Relaxed point defects in Ti3CuSi3 (Cmcm)

Each is one defect in a periodic cell, named by the atoms that it adds and removes. Nearby atoms may have rearranged, and its site needn't be the most stable one. Unless it was free, the lattice is the bulk crystal's, which may come from another functional.

One Ti vacancy (Cu12Si36Ti35), relaxed in r2SCAN:
83
Lattice="3.6336 -9.1918 0 9.0841 4.5959 0 -5.4504 -4.5959 12.0463" pbc="T T T"
Cu 3.63 -9.157 0.017
Cu 9.086 -4.592 0
Cu 3.633 0.023 0.013
Cu 7.27 0.032 0.016
Ti 5.443 -7.278 1.212
Si 7.264 -5.355 1.181
Si 10.902 -5.363 1.187
Si 3.634 -5.313 1.219
Ti 7.273 -2.683 1.219
Ti 10.901 -2.673 1.216
Si 1.822 -0.794 1.158
Si 5.444 -0.799 1.157
Si 9.087 -0.757 1.187
Ti 5.453 1.903 1.212
Ti 9.078 1.915 1.223
Ti 3.636 -9.37 3.015
Si 3.632 -6.85 3.005
Si 7.272 -6.839 3.005
Ti 1.8 -4.795 3.043
Ti 5.467 -4.798 3.038
Ti 9.085 -4.763 3.009
Si 1.892 -2.259 2.957
Si 5.375 -2.259 2.956
Si 9.074 -2.243 3.014
Ti 3.636 -0.155 3.011
Ti 7.261 -0.167 3.009
Si 7.268 2.353 3.014
Si 1.818 -9.97 4.841
Ti 1.816 -7.291 4.803
Ti 5.458 -7.304 4.792
Si -0.007 -5.376 4.846
Si 3.636 -5.38 4.844
Si 7.269 -5.376 4.842
Ti 0.005 -2.687 4.8
Ti 3.633 -2.704 4.811
Ti 7.258 -2.697 4.795
Si 1.811 -0.796 4.818
Si 5.46 -0.798 4.82
Ti 5.445 1.881 4.795
Cu 3.64 -9.194 6.026
Cu 1.815 -4.602 6.033
Cu 5.452 -4.604 6.028
Cu 9.084 -4.607 6.025
Cu 3.635 -0.024 6.011
Cu 7.259 -0.001 6.025
Ti 1.815 -11.091 7.246
Si 1.814 -8.42 7.203
Si 5.459 -8.42 7.206
Ti 3.638 -6.502 7.248
Ti 7.27 -6.499 7.241
Si -0.004 -3.822 7.206
Si 3.638 -3.831 7.213
Si 7.268 -3.82 7.2
Ti 1.82 -1.903 7.236
Si 5.444 0.774 7.206
Ti -0.006 -6.494 7.255
Ti 5.45 -1.901 7.251
Si -0.004 -11.541 9.037
Ti -0.015 -9.023 9.047
Ti 3.636 -9.024 9.038
Si -1.818 -6.961 9.042
Si 1.825 -6.956 9.03
Si 5.456 -6.95 9.039
Ti -1.819 -4.436 9.037
Ti 1.812 -4.438 9.045
Si 3.622 -2.361 9.034
Si 0.006 -2.349 9.031
Ti 3.638 0.158 9.044
Ti 5.466 -4.43 9.05
Ti -1.817 -11.062 10.847
Ti 1.825 -11.083 10.82
Ti -3.644 -6.472 10.801
Ti 0.011 -6.474 10.8
Ti 3.623 -6.497 10.829
Ti 1.82 -1.894 10.832
Si -1.816 -8.376 10.904
Si 1.812 -8.41 10.875
Si 5.452 -8.408 10.87
Si -3.629 -3.806 10.871
Si -0.006 -3.811 10.865
Si 3.639 -3.813 10.879
Cu -0.004 -9.23 12.021
Cu 5.455 -4.631 12.024

One Cu vacancy (Cu11Si36Ti36), relaxed in r2SCAN:
83
Lattice="3.6336 -9.1918 0 9.0841 4.5959 0 -5.4504 -4.5959 12.0463" pbc="T T T"
Cu 1.817 -4.596 0
Cu 5.458 -4.587 0.003
Cu 9.14 -4.597 -0.001
Cu 3.578 0.001 0.001
Si 11.074 -5.32 1.103
Si 1.642 -0.719 1.104
Ti 5.457 -7.271 1.231
Si 3.637 -5.364 1.182
Si 7.289 -5.359 1.173
Ti 3.613 -2.669 1.207
Ti 7.274 -2.693 1.219
Ti 10.899 -2.681 1.23
Si 5.429 -0.763 1.169
Si 9.081 -0.784 1.181
Ti 5.457 1.921 1.209
Ti 9.083 1.867 1.233
Ti 3.632 -9.348 3.042
Si 3.632 -6.837 3.009
Si 7.276 -6.832 3.007
Ti 5.457 -4.757 3.011
Ti 9.106 -4.76 2.992
Ti 1.814 -4.746 3.01
Si 1.821 -2.21 2.987
Si 5.445 -2.235 2.998
Si 9.085 -2.243 3.017
Ti 3.612 -0.162 2.99
Ti 7.265 -0.152 3.007
Si 7.258 2.384 2.985
Si 1.813 -9.97 4.842
Ti 1.821 -7.29 4.811
Ti 5.451 -7.287 4.801
Si 0 -5.371 4.842
Si 3.633 -5.367 4.841
Si 7.276 -5.369 4.839
Ti -0.003 -2.696 4.786
Ti 3.63 -2.695 4.797
Ti 7.261 -2.695 4.801
Si 1.822 -0.777 4.842
Si 5.443 -0.77 4.829
Ti 5.456 1.9 4.798
Cu 0.003 -9.187 6.026
Cu 3.633 -9.198 6.025
Cu 1.814 -4.592 6.022
Cu 5.453 -4.6 6.024
Cu 3.634 0.006 6.022
Cu 7.264 -0.004 6.02
Ti 1.811 -11.092 7.248
Si 1.824 -8.421 7.217
Si 5.445 -8.415 7.204
Ti 0.006 -6.497 7.246
Ti 3.637 -6.497 7.249
Si -0.009 -3.823 7.208
Si 3.634 -3.825 7.205
Si 7.268 -3.821 7.204
Ti 1.816 -1.905 7.246
Ti 5.446 -1.902 7.236
Si 5.455 0.778 7.204
Ti 7.271 -6.496 7.26
Ti 0.003 -9.039 9.039
Si 1.822 -6.957 9.048
Si -1.817 -6.949 9.029
Ti 1.811 -4.435 9.035
Ti 5.453 -4.446 9.036
Si -0.008 -2.36 9.039
Si 3.635 -2.355 9.038
Ti 3.635 0.156 9.004
Si 0.009 -11.575 9.061
Ti 3.655 -9.03 9.056
Si 5.446 -6.982 9.059
Ti -1.839 -4.432 9.054
Ti -1.816 -11.059 10.814
Ti 1.81 -11.112 10.838
Ti -3.632 -6.511 10.816
Ti -0.007 -6.499 10.827
Ti 3.654 -6.523 10.839
Ti 1.81 -1.921 10.816
Si 5.626 -8.473 10.942
Si -1.814 -8.408 10.865
Si 1.838 -8.429 10.877
Si -3.806 -3.872 10.943
Si -0.022 -3.833 10.873
Si 3.63 -3.828 10.864
Cu 1.809 -4.604 12.043

One Si vacancy (Cu12Si35Ti36), relaxed in r2SCAN:
83
Lattice="3.6336 -9.1918 0 9.0841 4.5959 0 -5.4504 -4.5959 12.0463" pbc="T T T"
Cu 3.633 -9.157 0.025
Cu 5.374 -4.624 0.05
Cu 9.067 -4.599 -0.001
Cu 3.637 0.002 0.001
Cu 7.282 0 0
Cu 1.895 -4.624 0.056
Ti 5.473 -7.296 1.226
Si 7.234 -5.359 1.177
Si 10.895 -5.371 1.179
Ti 3.635 -2.696 1.188
Ti 7.266 -2.694 1.217
Ti 10.871 -2.702 1.227
Si 1.821 -0.772 1.185
Si 5.457 -0.77 1.18
Si 9.114 -0.766 1.177
Ti 5.44 1.904 1.216
Ti 9.096 1.904 1.217
Si 3.632 -6.728 2.89
Ti 3.632 -9.324 3.02
Si 7.273 -6.838 3.013
Ti 1.779 -4.762 3.033
Ti 5.484 -4.762 3.034
Ti 9.078 -4.76 3.008
Si 1.823 -2.244 3.004
Si 5.442 -2.243 3.001
Si 9.075 -2.244 3.012
Ti 3.636 -0.159 3.009
Ti 7.277 -0.162 3.01
Si 7.27 2.358 3.008
Si 1.82 -9.967 4.84
Ti 1.846 -7.293 4.778
Ti 5.422 -7.292 4.78
Si 0.002 -5.383 4.847
Si 3.634 -5.375 4.811
Si 7.263 -5.378 4.844
Ti 0.006 -2.704 4.795
Ti 3.631 -2.706 4.787
Ti 7.258 -2.704 4.792
Si 1.814 -0.777 4.836
Si 5.452 -0.778 4.836
Ti 5.453 1.9 4.801
Cu 3.634 -9.189 6.02
Cu -1.816 -4.596 6.024
Cu 1.824 -4.596 6.018
Cu 5.442 -4.595 6.02
Cu 9.085 -4.592 6.016
Cu 3.632 0.002 6.016
Ti 1.812 -11.089 7.247
Si 1.817 -8.409 7.2
Si 5.451 -8.415 7.203
Ti 0 -6.494 7.25
Ti 3.638 -6.494 7.246
Ti 7.266 -6.493 7.246
Si 0.003 -3.82 7.207
Si 3.633 -3.817 7.204
Si 7.266 -3.817 7.201
Ti 1.818 -1.899 7.244
Ti 5.452 -1.899 7.246
Si 5.448 0.776 7.206
Si -0.012 -11.546 9.041
Ti -0.002 -9.026 9.029
Ti 3.63 -9.026 9.036
Si -1.816 -6.962 9.045
Si 1.82 -6.955 9.041
Si 5.462 -6.953 9.041
Ti -1.82 -4.437 9.036
Ti 1.821 -4.431 9.039
Ti 5.456 -4.434 9.031
Si -0.002 -2.352 9.035
Si 3.636 -2.362 9.042
Ti 3.631 0.157 9.036
Ti 1.806 -11.094 10.828
Ti -3.628 -6.493 10.83
Ti -0.002 -6.496 10.828
Ti 3.644 -6.502 10.828
Ti 1.821 -1.905 10.828
Ti -1.819 -11.077 10.858
Si -1.817 -8.433 10.881
Si 1.778 -8.429 10.879
Si 5.447 -8.423 10.868
Si -3.637 -3.82 10.867
Si 0.005 -3.82 10.863
Si 3.675 -3.833 10.883
